Relaxed point defects in Zn4Te3Se (P-43m)

Each is one defect in a periodic cell, named by the atoms that it adds and removes. Nearby atoms may have rearranged, and its site needn't be the most stable one. Unless it was free, the lattice is the bulk crystal's, which may come from another functional.

Ga in place of one Zn atom (GaSe6Te18Zn23, charge -1), relaxed in r2SCAN+rVV10:
48
Lattice="-5.9743 -5.9743 5.9743 -5.9743 5.9743 5.9743 -5.9743 0 -11.9485" pbc="T T T"
Te -8.924 0.012 -8.974
Zn -7.386 1.541 -7.453
Zn -10.419 -1.436 -7.367
Se -11.937 -0.004 -5.974
Se -5.95 0.075 -6.039
Te -8.904 -2.919 -5.876
Te -8.957 3.006 -5.945
Ga -10.828 -4.796 -4.828
Zn -7.331 -1.346 -4.566
Zn -4.562 1.503 -4.61
Zn -13.33 -1.425 -4.455
Zn -10.515 1.442 -4.535
Te -3.081 0.011 -3.09
Te -5.983 -2.968 -2.975
Te -8.942 0.022 -2.988
Te -11.926 3.01 -2.982
Te -11.845 -2.897 -2.917
Te -14.917 0.016 -2.932
Zn -4.507 -1.46 -1.457
Zn -10.452 4.597 -1.465
Zn -10.509 -1.336 -1.361
Zn -7.402 1.447 -1.44
Zn -13.389 1.528 -1.379
Te -8.92 -2.946 -0.002
Se -5.964 -0.034 -0.036
Te -8.976 2.977 -0.007
Se -11.967 0.059 0.062
Zn -4.519 1.375 1.374
Zn -13.414 -1.38 1.507
Zn -7.385 -1.433 1.465
Zn -10.518 1.466 1.477
Zn -7.436 4.498 1.464
Te -5.968 2.875 2.902
Te -11.94 -2.97 2.994
Te -5.947 -2.975 3.032
Te -8.957 -0.003 2.997
Te -14.9 0.103 3.032
Zn -7.494 -4.553 4.436
Zn -4.519 4.423 4.442
Zn -10.471 -1.46 4.559
Zn -13.323 1.416 4.601
Zn -7.406 1.438 4.555
Se -6.441 5.47 5.487
Te -8.903 -2.992 6.001
Se -11.936 -0.074 6.026
Te -9.06 2.876 5.992
Zn -7.501 4.42 7.409
Zn -10.562 1.365 7.467

Ga in place of one Zn atom (GaSe12Te36Zn47, charge +1), relaxed in r2SCAN+rVV10:
96
Lattice="5.9743 11.9485 5.9743 5.9743 5.9743 -11.9485 -5.9743 11.9485 -5.9743" pbc="T T T"
Zn 1.401 16.46 -13.362
Se 0 11.949 -11.949
Te -2.985 14.934 -11.95
Te 2.984 14.938 -11.947
Se -0.004 17.917 -11.937
Te 2.983 20.902 -11.939
Zn 4.511 10.536 -10.558
Zn 1.434 13.378 -10.512
Zn -1.449 16.476 -10.506
Zn 4.534 16.486 -10.509
Zn 1.433 19.354 -10.498
Zn 4.539 22.46 -10.511
Te -0.002 8.96 -8.958
Te 5.954 8.963 -8.963
Te 2.999 11.945 -8.962
Te -0.002 14.933 -8.954
Te 5.974 14.938 -8.964
Te 2.982 17.916 -8.959
Te 5.968 20.905 -8.961
Te 2.987 23.892 -8.965
Te 5.978 26.871 -8.959
Zn 4.512 7.371 -7.387
Zn 1.442 10.502 -7.424
Zn 7.45 10.525 -7.393
Zn -1.413 13.345 -7.437
Zn 4.542 13.391 -7.413
Zn 1.436 16.482 -7.407
Zn 7.402 16.489 -7.41
Zn 4.53 19.357 -7.412
Zn 1.432 22.457 -7.414
Zn 7.399 22.466 -7.425
Zn 4.529 25.323 -7.411
Se -0.001 5.975 -5.973
Te 2.994 8.96 -5.977
Se 0.012 11.943 -5.978
Se 5.979 11.942 -5.985
Se -5.956 11.976 -5.955
Te -2.988 14.937 -5.993
Te 2.988 14.93 -5.978
Te 8.965 14.942 -5.976
Se -0.011 17.916 -5.97
Se 5.971 17.926 -5.972
Te 2.98 20.906 -5.975
Te 8.946 20.914 -5.975
Zn -1.411 10.485 -4.573
Zn 1.437 7.405 -4.542
Zn 4.541 10.508 -4.538
Ga -4.521 13.402 -4.521
Zn 1.451 13.38 -4.541
Zn 7.414 13.383 -4.538
Zn -1.419 16.5 -4.498
Zn 4.534 16.483 -4.542
Zn 10.494 16.466 -4.5
Zn 1.436 19.357 -4.534
Zn 7.401 19.357 -4.536
Zn 4.543 22.448 -4.55
Te -2.988 5.973 -2.986
Te 2.985 5.971 -2.976
Te 0.002 8.963 -2.988
Te 5.97 8.956 -2.986
Te -2.983 11.932 -2.984
Te 2.99 11.941 -2.991
Te 0.008 14.927 -2.991
Te 5.971 14.932 -2.994
Te 2.983 17.917 -2.987
Te 8.949 17.919 -2.982
Te -0.002 20.917 -2.983
Te 2.99 23.893 -2.998
Zn 1.391 4.561 -1.464
Zn 1.472 22.439 -1.453
Zn -1.449 7.417 -1.448
Zn 4.535 7.416 -1.432
Zn 1.439 10.511 -1.44
Zn -1.417 13.421 -1.416
Zn 4.536 13.382 -1.444
Zn 1.436 16.485 -1.434
Zn 7.398 16.473 -1.43
Zn 4.537 19.349 -1.445
Zn -1.433 19.363 -1.433
Se -0.006 5.99 -0.006
Te 2.984 8.964 0.001
Se -0.005 11.945 -0.004
Se 5.976 11.951 -0.003
Te 2.987 14.931 -0.005
Se -0.004 17.92 -0.002
Te 2.989 20.897 0.004
Zn 1.436 7.421 1.435
Zn 4.539 10.514 1.428
Zn 1.435 13.39 1.435
Zn 7.412 13.383 1.427
Zn 4.522 16.492 1.426
Zn 1.435 19.345 1.435
Te 2.986 5.983 2.987
Te 2.988 11.945 2.989
Te 5.971 14.94 2.972
Zn 4.51 13.426 4.511

Ga in place of one Zn atom (GaSe12Te36Zn47, atomic moments summing to 0.7 μB), relaxed in r2SCAN+rVV10:
96
Lattice="5.9743 11.9485 5.9743 5.9743 5.9743 -11.9485 -5.9743 11.9485 -5.9743" pbc="T T T"
Ga 1.358 19.313 -16.555
Te 0.004 14.945 -14.947
Zn 1.436 16.49 -13.39
Se 0.007 11.95 -11.955
Te 2.982 14.936 -11.951
Te 3 8.951 -11.946
Se 0.005 17.927 -11.947
Te 2.999 20.924 -11.936
Zn 4.537 10.515 -10.511
Zn 1.437 13.382 -10.515
Zn -1.435 16.485 -10.516
Zn 4.535 16.484 -10.517
Zn 1.443 19.362 -10.511
Zn 4.548 22.475 -10.495
Te 3.001 5.976 -8.965
Te 0.006 8.961 -8.965
Te 2.984 11.949 -8.963
Te -2.978 11.952 -8.956
Te 0.008 14.934 -8.969
Te 5.967 14.93 -8.965
Te 2.997 17.924 -8.964
Te 5.985 20.913 -8.955
Te 2.994 23.908 -8.95
Te 5.976 9.028 -8.889
Zn 4.538 7.417 -7.404
Zn 1.436 10.512 -7.415
Zn 7.426 10.561 -7.357
Zn -1.427 13.394 -7.409
Zn 4.533 13.384 -7.409
Zn 1.446 16.483 -7.428
Zn 7.408 16.483 -7.419
Zn 4.541 19.364 -7.411
Zn 1.44 22.46 -7.415
Zn 7.422 22.459 -7.408
Zn 4.548 25.346 -7.409
Te 2.987 2.988 -5.974
Se 0.002 5.975 -5.975
Te -2.987 8.97 -5.975
Te 2.98 8.96 -5.971
Se 0.006 11.954 -5.972
Te 2.988 14.939 -5.976
Te 8.924 14.899 -5.979
Te -2.92 14.994 -5.967
Se 0.036 17.942 -6.001
Se 5.977 17.921 -5.978
Te 3.001 20.922 -5.975
Se 5.952 11.969 -5.939
Zn 10.452 16.43 -4.551
Zn 1.461 19.356 -4.557
Zn 1.437 7.407 -4.54
Zn -1.433 10.516 -4.539
Zn 4.525 10.507 -4.532
Zn 1.441 13.388 -4.534
Zn 7.396 13.383 -4.515
Zn -1.382 16.534 -4.527
Zn 4.539 16.486 -4.538
Zn 7.415 19.353 -4.539
Zn 4.547 22.466 -4.539
Te 0.005 2.978 -2.981
Te -2.981 5.973 -2.987
Te 2.989 5.973 -2.993
Te 0.001 8.96 -2.992
Te 5.976 8.963 -2.99
Te 2.988 11.95 -2.98
Te 0.013 14.949 -2.978
Te 5.978 14.949 -2.975
Te -2.981 17.915 -2.983
Te 3 17.932 -2.986
Te 0.004 20.874 -3.026
Te -2.939 11.959 -2.942
Zn 1.445 22.402 -1.507
Zn 1.441 4.538 -1.441
Zn -1.437 7.415 -1.438
Zn 4.541 7.41 -1.445
Zn 1.436 10.51 -1.442
Zn -1.401 13.411 -1.403
Zn 4.54 13.39 -1.436
Zn 1.455 16.5 -1.432
Zn 7.418 16.494 -1.438
Zn -1.436 19.362 -1.441
Zn 4.544 19.368 -1.433
Se 0.003 5.976 -0.001
Te 2.988 8.957 -0.009
Se 0.016 11.942 0.013
Se 5.976 11.947 -0.002
Te 2.995 14.939 0.006
Se 0.003 17.93 -0.001
Zn 1.442 7.408 1.439
Zn 4.54 10.507 1.431
Zn 1.435 13.394 1.431
Zn 7.414 13.379 1.437
Zn 4.546 16.486 1.44
Zn 1.442 19.362 1.436
Te 2.962 11.939 2.956
Zn 4.493 13.373 4.488
Se 5.84 11.786 5.826

Ga in place of one Zn atom (GaSe6Te18Zn23, charge +1), loosely relaxed in HSE06:
48
Lattice="-5.9743 -5.9743 5.9743 -5.9743 5.9743 5.9743 -5.9743 0 -11.9485" pbc="T T T"
Zn -7.424 -1.452 -10.484
Zn -7.429 1.387 -7.392
Te -8.97 -3.013 -5.985
Se -5.976 -0.003 -5.956
Te -8.954 2.977 -5.976
Se -11.915 -5.945 -5.942
Ga -10.492 -4.518 -4.515
Zn -7.403 -1.442 -4.509
Zn -10.512 1.434 -4.532
Zn -4.529 1.447 -4.512
Te -11.955 -3.01 -2.993
Te -8.96 0.003 -2.995
Te -2.983 -0.003 -2.971
Te -11.951 2.981 -2.979
Zn -13.371 1.385 -1.462
Zn -16.458 -1.454 -1.446
Zn -10.475 -1.429 -1.437
Zn -4.545 -1.431 -1.425
Zn -7.415 1.447 -1.437
Zn -10.541 4.53 -1.416
Te -8.966 -2.991 0.004
Se -11.929 -0.003 -0.01
Se -5.977 0.012 0.001
Te -8.953 3.007 -0.007
Zn -13.357 -1.452 1.398
Zn -7.411 -1.42 1.432
Zn -10.486 1.448 1.435
Zn -4.544 1.442 1.45
Zn -7.407 4.562 1.439
Te -11.957 -2.976 2.988
Te -5.968 -2.991 2.971
Te -14.946 -0.005 2.97
Te -8.959 -0.002 2.987
Te -2.997 -0.013 2.995
Te -11.94 2.981 2.983
Te -5.977 3.004 2.992
Zn -7.419 -4.504 4.518
Zn -10.513 -1.432 4.534
Zn -4.578 -1.433 4.528
Zn -7.415 1.444 4.523
Zn -13.375 1.47 4.548
Te -8.969 -2.995 5.974
Se -11.948 0.011 5.964
Se -5.976 0.006 5.973
Te -8.948 2.999 5.969
Zn -7.42 -1.437 7.37
Zn -10.495 1.442 7.398
Te -8.957 -0.017 8.947

Ga in place of one Zn atom (GaSe6Te18Zn23, charge -1), relaxed in HSE06:
48
Lattice="-5.9743 -5.9743 5.9743 -5.9743 5.9743 5.9743 -5.9743 0 -11.9485" pbc="T T T"
Te -8.932 0.01 -8.968
Zn -7.39 1.543 -7.468
Zn -10.433 -1.445 -7.368
Se -11.928 0 -5.963
Se -5.954 0.08 -6.041
Te -8.916 -2.916 -5.866
Te -8.952 3.001 -5.949
Ga -10.843 -4.795 -4.831
Zn -7.331 -1.352 -4.569
Zn -4.551 1.492 -4.601
Zn -13.333 -1.438 -4.472
Zn -10.505 1.442 -4.523
Te -3.062 0.005 -3.073
Te -5.984 -2.968 -2.978
Te -8.943 0.009 -2.985
Te -11.935 2.997 -2.976
Te -11.84 -2.889 -2.924
Te -14.904 0.011 -2.94
Zn -7.411 1.46 -1.453
Zn -10.462 4.604 -1.474
Zn -4.51 -1.463 -1.449
Zn -10.514 -1.335 -1.357
Zn -13.408 1.526 -1.372
Te -8.923 -2.943 0.004
Se -5.97 -0.022 -0.045
Te -8.984 2.981 -0.016
Se -11.965 0.069 0.064
Zn -4.514 1.371 1.375
Zn -13.42 -1.371 1.499
Zn -7.375 -1.428 1.462
Zn -10.504 1.468 1.482
Zn -7.436 4.491 1.464
Te -5.964 2.875 2.907
Te -11.939 -2.964 2.979
Te -5.947 -2.983 3.023
Te -8.956 -0.011 3.001
Te -14.894 0.123 3.037
Zn -7.485 -4.552 4.448
Zn -4.514 4.423 4.441
Zn -10.486 -1.464 4.568
Zn -13.322 1.432 4.607
Zn -7.399 1.429 4.551
Se -6.453 5.45 5.47
Te -8.914 -2.994 5.999
Se -11.938 -0.066 6.036
Te -9.042 2.881 5.988
Zn -7.496 4.428 7.414
Zn -10.543 1.363 7.469

Ga in place of one Zn atom (GaSe6Te18Zn23, atomic moments summing to 0.6 μB), relaxed in HSE06:
48
Lattice="-5.9743 -5.9743 5.9743 -5.9743 5.9743 5.9743 -5.9743 0 -11.9485" pbc="T T T"
Te -8.951 -0.001 -8.97
Zn -10.503 -1.43 -7.408
Zn -7.417 1.449 -7.42
Te -8.916 -2.934 -5.967
Se -11.94 0.003 -5.971
Se -5.956 0.04 -5.987
Te -8.963 2.987 -5.967
Ga -10.576 -4.58 -4.59
Zn -13.373 -1.432 -4.532
Zn -7.37 -1.394 -4.532
Zn -10.509 1.442 -4.526
Zn -4.525 1.466 -4.546
Te -5.977 -2.974 -2.979
Te -14.925 -0.004 -2.971
Te -8.952 0.011 -2.986
Te -3.015 -0.012 -3.016
Te -11.945 2.99 -2.983
Te -11.933 -2.923 -2.927
Zn -10.492 -1.377 -1.391
Zn -4.536 -1.441 -1.431
Zn -13.384 1.443 -1.425
Zn -7.416 1.459 -1.444
Zn -10.511 4.563 -1.443
Te -8.943 -2.961 0.008
Se -11.944 0.037 0.034
Se -5.974 0.005 -0.017
Te -8.971 2.996 -0.008
Zn -13.378 -1.43 1.434
Zn -7.39 -1.418 1.448
Zn -4.521 1.418 1.414
Zn -7.415 4.53 1.439
Zn -10.495 1.464 1.465
Te -5.977 2.944 2.95
Te -11.942 -2.977 2.984
Te -5.963 -2.987 2.996
Te -14.882 0.018 3.029
Te -8.961 -0.006 2.994
Zn -7.446 -4.548 4.487
Zn -7.408 1.431 4.534
Zn -4.532 4.475 4.484
Zn -10.503 -1.446 4.551
Zn -13.347 1.457 4.583
Se -6.098 5.824 5.833
Te -8.938 -2.993 5.978
Se -11.933 -0.017 6.002
Te -8.989 2.946 5.97
Zn -10.509 1.413 7.438
Zn -7.454 4.48 7.406

One Zn vacancy (Se8Te24Zn31, net moment 0.6 μB), relaxed in r2SCAN+rVV10:
63
Lattice="11.9485 0 0 0 11.9485 0 11.9485 11.9485 11.9485" pbc="T T T"
Se 0.03 0.03 0.03
Se 5.969 0.008 0.008
Te 8.986 2.979 0
Se 0.008 5.969 0.008
Se 5.974 5.974 -0.001
Te 2.979 8.986 0
Te 2.894 2.894 0.151
Zn 7.417 1.446 1.446
Zn 4.501 4.501 1.386
Zn 1.446 7.417 1.446
Zn 7.405 7.405 1.44
Zn 10.548 10.548 1.358
Zn 10.585 4.474 1.48
Zn 4.474 10.585 1.48
Te 12.099 2.894 2.894
Te 2.894 12.099 2.894
Te 5.967 2.993 2.993
Te 2.993 5.967 2.993
Te 8.981 5.96 2.981
Te 5.96 8.981 2.981
Te 11.949 8.986 2.979
Te 8.986 11.949 2.979
Zn 7.417 4.533 4.533
Zn 13.335 4.501 4.501
Zn 4.533 7.417 4.533
Zn 10.529 7.417 4.524
Zn 7.417 10.529 4.524
Zn 13.429 10.585 4.474
Zn 4.501 13.335 4.501
Zn 10.585 13.429 4.474
Se 5.974 5.974 5.974
Se 11.947 5.974 5.974
Te 8.96 8.96 5.965
Te 14.93 8.981 5.96
Se 5.974 11.947 5.974
Se 11.957 11.957 5.969
Te 8.981 14.93 5.96
Te 14.942 14.942 5.967
Zn 7.41 7.41 7.41
Zn 13.388 7.405 7.405
Zn 10.518 10.518 7.401
Zn 16.473 10.529 7.417
Zn 7.405 13.388 7.405
Zn 13.395 13.395 7.417
Zn 10.529 16.473 7.417
Zn 16.482 16.482 7.417
Te 11.946 8.951 8.951
Te 17.914 8.96 8.96
Te 8.951 11.946 8.951
Te 14.927 11.949 8.986
Te 11.949 14.927 8.986
Te 17.908 14.93 8.981
Te 8.96 17.914 8.96
Te 14.93 17.908 8.981
Zn 13.306 10.548 10.548
Zn 19.349 10.518 10.518
Zn 10.548 13.306 10.548
Zn 19.365 16.473 10.529
Zn 10.518 19.349 10.518
Zn 16.473 19.365 10.529
Zn 16.423 13.429 10.585
Zn 13.429 16.423 10.585
Te 20.899 20.899 11.946
